Relaxed surfaces of CdZn2MgAs4 (P21)

Miller indices refer to the conventional cell with roughly a = 5.8 Å, b = 7.5 Å, c = 7.8 Å, beta = 90.0°. A slab's termination, or an adsorbate's site, needn't be the most stable one. Unless it was free, the lattice is the bulk crystal's, which may come from another functional.

A (001) slab (16 As, 4 Cd, 4 Mg and 8 Zn atoms), relaxed in r2SCAN:
32
Lattice="5.7358 0 0 0 7.6116 0 0 0 28.4032" pbc="T T F"
As 3.633 3.553 7.479
Cd 3.012 1.094 7.634
As 4.988 6.939 7.627
Zn 5.679 4.742 8.154
As 0.872 0.495 9.025
As 2.102 4.307 9.254
Zn 3.129 6.574 9.439
Mg 5.158 2.532 9.592
Mg 0.145 6.648 11.034
Zn 2.579 2.921 11.302
As 3.64 0.605 11.439
As 4.865 4.294 11.516
As 1.961 7.217 12.92
As 0.696 3.21 13.049
Zn 5.456 0.897 13.278
Cd 3.034 4.874 13.397
Cd 2.729 1.068 15.006
Zn 0.306 4.703 15.126
As 5.067 7.016 15.355
As 3.801 3.411 15.483
As 0.897 0.488 16.887
As 2.123 4.411 16.964
Zn 3.183 6.727 17.101
Mg 5.617 2.843 17.369
Mg 0.604 6.338 18.812
Zn 2.633 2.769 18.964
As 3.661 0.501 19.149
As 4.89 4.301 19.378
Zn 0.084 0.936 20.249
As 0.774 3.133 20.776
Cd 2.751 4.9 20.769
As 2.129 7.359 20.924

A (001) slab (16 As, 4 Cd, 4 Mg and 8 Zn atoms), relaxed in r2SCAN:
32
Lattice="5.7358 0 0 0 7.6116 0 0 0 28.3858" pbc="T T F"
As 4.948 4.087 7.428
As 3.668 0.575 7.543
Mg 5.624 6.498 7.653
Zn 2.914 2.767 8.003
As 2.002 7.157 9.012
As 0.735 3.227 9.16
Zn 5.367 1.011 9.454
Cd 3.323 4.989 9.493
Cd 2.664 1.059 11.084
Zn 0.369 4.724 11.185
As 5.028 6.998 11.475
As 3.807 3.373 11.563
As 0.886 0.453 12.991
As 2.163 4.397 13.055
Zn 3.093 6.736 13.231
Mg 5.682 2.841 13.372
Mg 0.072 6.647 15.014
Zn 2.661 2.93 15.154
As 3.59 0.591 15.331
As 4.868 4.259 15.395
As 1.946 7.179 16.822
As 0.726 3.192 16.911
Zn 5.385 0.918 17.2
Cd 3.089 4.865 17.301
Cd 2.43 1.183 18.893
Zn 0.386 4.817 18.932
As 5.019 7.033 19.226
As 3.752 3.351 19.373
Zn 2.839 6.573 20.383
Mg 0.129 2.692 20.732
As 2.085 4.381 20.843
As 0.806 0.281 20.957

A (100) slab (16 As, 4 Cd, 4 Mg and 8 Zn atoms), relaxed in r2SCAN with the first 15 atoms held:
32
Lattice="7.6116 0 0 0 7.7807 0 0 0 24.7693" pbc="T T F"
As 4.258 1.246 10.093
As 6.972 5.046 10.262
Zn 0.859 2.981 10.688
Mg 2.818 7.009 10.885
Mg 6.623 0.784 11.051
Zn 4.664 4.812 11.248
As 3.166 2.747 11.674
As 0.452 6.548 11.844
As 7.178 2.604 12.926
As 4.39 6.686 13.099
Zn 2.928 0.978 13.636
Cd 1.044 4.669 13.688
Cd 4.85 3.131 13.984
Zn 6.733 6.823 14.035
As 0.584 1.114 14.573
As 7.206 2.551 6.913
As 4.39 6.746 7.157
Cd 1.092 4.367 7.983
Zn 2.83 0.502 8.184
Cd 5.088 3.169 8.307
Zn 6.389 6.961 8.536
As 0.494 1.129 8.742
As 3.406 5.224 8.851
As 3.352 5.26 14.79
As 4.201 1.309 15.975
As 7.047 5.133 16.116
Zn 1.159 3.229 16.232
Mg 2.4 7.177 16.42
Mg 6.615 0.52 16.669
Zn 4.777 4.37 16.678
As 3.143 2.851 17.605
As 0.386 6.553 17.909

A (010) slab (16 As, 4 Cd, 4 Mg and 8 Zn atoms), relaxed in r2SCAN with the first 16 atoms held:
32
Lattice="5.7358 0 0 -0.0089 7.7807 0 0 0 27.8301" pbc="T T F"
Mg 5.652 0.778 10.996
Zn 2.661 6.813 11.106
As 0.7 5.041 11.344
As 3.775 2.595 11.551
As 4.853 6.54 12.436
As 2.13 1.103 12.568
Zn 0.276 2.975 12.843
Cd 3.011 4.659 13.028
Mg 0.075 7.003 14.802
Zn 3.066 0.968 14.912
As 5.027 2.74 15.15
As 1.952 5.186 15.357
As 0.874 1.24 16.242
As 3.597 6.678 16.374
Zn 5.451 4.806 16.648
Cd 2.716 3.121 16.834
As 4.99 2.73 7.373
As 1.958 5.214 7.382
Mg 0.176 7.045 7.711
Zn 3.276 1.063 7.98
As 0.92 1.469 8.685
As 3.538 6.543 8.776
Zn 0.007 4.577 8.958
Cd 2.922 3.475 9.2
Mg 0.068 0.242 18.548
Zn 2.958 7.122 18.776
As 0.599 5.092 18.96
As 3.766 2.222 19.086
Zn 0.385 2.755 19.7
Cd 3.073 4.586 19.938
As 2.004 1.028 20.353
As 4.831 6.408 20.436

A (10-2) slab (32 As, 8 Cd, 8 Mg and 16 Zn atoms), relaxed in r2SCAN with the first 28 atoms held:
64
Lattice="7.6116 0 0 0 13.8686 0 0 0 26.0583" pbc="T T F"
Zn 2.928 2.753 10.508
Cd 1.044 9.618 10.701
As 0.584 3.604 10.921
As 3.373 10.79 10.859
As 3.166 6.872 11.159
As 0.452 0.028 11.328
As 4.258 4.72 11.512
As 6.972 11.744 11.681
As 4.39 1.144 11.919
As 7.178 7.827 11.981
Cd 4.85 8.999 12.139
Zn 6.733 1.995 12.333
Mg 6.623 5.254 12.432
Zn 4.664 12.428 12.429
Mg 2.818 4.242 13.626
Zn 0.859 10.937 13.629
Zn 2.928 7.501 13.725
Cd 1.044 0.497 13.919
As 3.373 1.669 14.077
As 0.584 8.352 14.139
As 3.166 11.62 14.377
As 0.452 4.776 14.546
As 4.258 9.469 14.73
As 6.972 2.624 14.899
As 4.39 5.892 15.137
As 7.178 12.575 15.199
Cd 4.85 13.747 15.357
Zn 6.733 6.743 15.551
As 3.58 5.992 7.112
As 0.434 12.676 7.475
Mg 2.707 8.39 7.705
Cd 1.269 5.023 7.805
Zn 2.709 11.969 7.841
Zn 0.947 1.143 7.908
As 4.332 13.811 7.988
As 3.144 2.01 8.106
As 0.286 9.068 8.067
As 7.205 3.124 8.699
Cd 4.753 4.179 8.704
As 7.046 6.969 8.735
As 4.333 10.261 8.655
Zn 6.675 11.096 8.82
Zn 4.642 7.151 9.113
Mg 6.477 0.243 9.306
Mg 2.846 13.525 10.266
Zn 0.913 6.181 10.587
Zn 4.718 3.315 15.472
Mg 6.652 9.84 15.792
Mg 2.671 9.253 16.752
Zn 0.836 2.345 16.945
Zn 2.87 12.269 17.238
As 3.24 2.527 17.323
Cd 0.947 5.317 17.355
As 3.399 6.372 17.359
As 0.527 13.104 17.403
As 4.092 0.428 17.991
As 6.95 7.486 17.952
As 0.527 9.554 18.07
Zn 4.752 8.353 18.15
Zn 6.515 11.396 18.217
Cd 5.075 4.473 18.254
Mg 6.513 1.107 18.354
As 4.24 10.689 18.584
As 7.386 3.504 18.946

A (10-2) slab (32 As, 8 Cd, 8 Mg and 16 Zn atoms), relaxed in r2SCAN with the first 28 atoms held:
64
Lattice="7.6116 0 0 0 13.8686 0 0 0 26.0583" pbc="T T F"
Zn 2.928 2.753 10.508
Cd 1.044 9.618 10.701
As 0.584 3.604 10.921
As 3.373 10.79 10.859
As 3.166 6.872 11.159
As 0.452 0.028 11.328
As 4.258 4.72 11.512
As 6.972 11.744 11.681
As 4.39 1.144 11.919
As 7.178 7.827 11.981
Cd 4.85 8.999 12.139
Zn 6.733 1.995 12.333
Mg 6.623 5.254 12.432
Zn 4.664 12.428 12.429
Mg 2.818 4.242 13.626
Zn 0.859 10.937 13.629
Zn 2.928 7.501 13.725
Cd 1.044 0.497 13.919
As 3.373 1.669 14.077
As 0.584 8.352 14.139
As 3.166 11.62 14.377
As 0.452 4.776 14.546
As 4.258 9.469 14.73
As 6.972 2.624 14.899
As 4.39 5.892 15.137
As 7.178 12.575 15.199
Cd 4.85 13.747 15.357
Zn 6.733 6.743 15.551
As 3.582 5.997 7.124
As 0.459 12.664 7.493
Mg 2.695 8.394 7.652
Cd 1.264 5.036 7.804
Zn 0.971 1.141 7.898
Zn 2.725 11.926 7.874
As 4.34 13.779 8.023
As 3.173 1.989 8.119
As 0.293 9.074 8.073
As 7.211 3.118 8.694
Cd 4.764 4.2 8.707
As 7.035 6.97 8.714
As 4.357 10.207 8.673
Zn 6.688 11.098 8.843
Zn 4.634 7.245 9.11
Mg 6.497 0.278 9.294
Mg 2.839 13.518 10.274
Zn 0.906 6.187 10.573
Zn 4.712 3.309 15.486
Mg 6.645 9.847 15.785
Mg 2.691 9.218 16.764
Zn 0.828 2.251 16.948
Zn 2.882 12.267 17.216
As 3.229 2.526 17.344
Cd 0.958 5.297 17.351
As 3.405 6.378 17.364
As 0.552 13.158 17.385
As 6.979 7.508 17.939
As 4.098 0.423 17.986
As 0.534 9.586 18.035
Zn 4.777 8.355 18.16
Zn 6.531 11.439 18.185
Cd 5.07 4.46 18.255
Mg 6.5 1.102 18.407
As 4.265 10.701 18.565
As 7.388 3.499 18.934
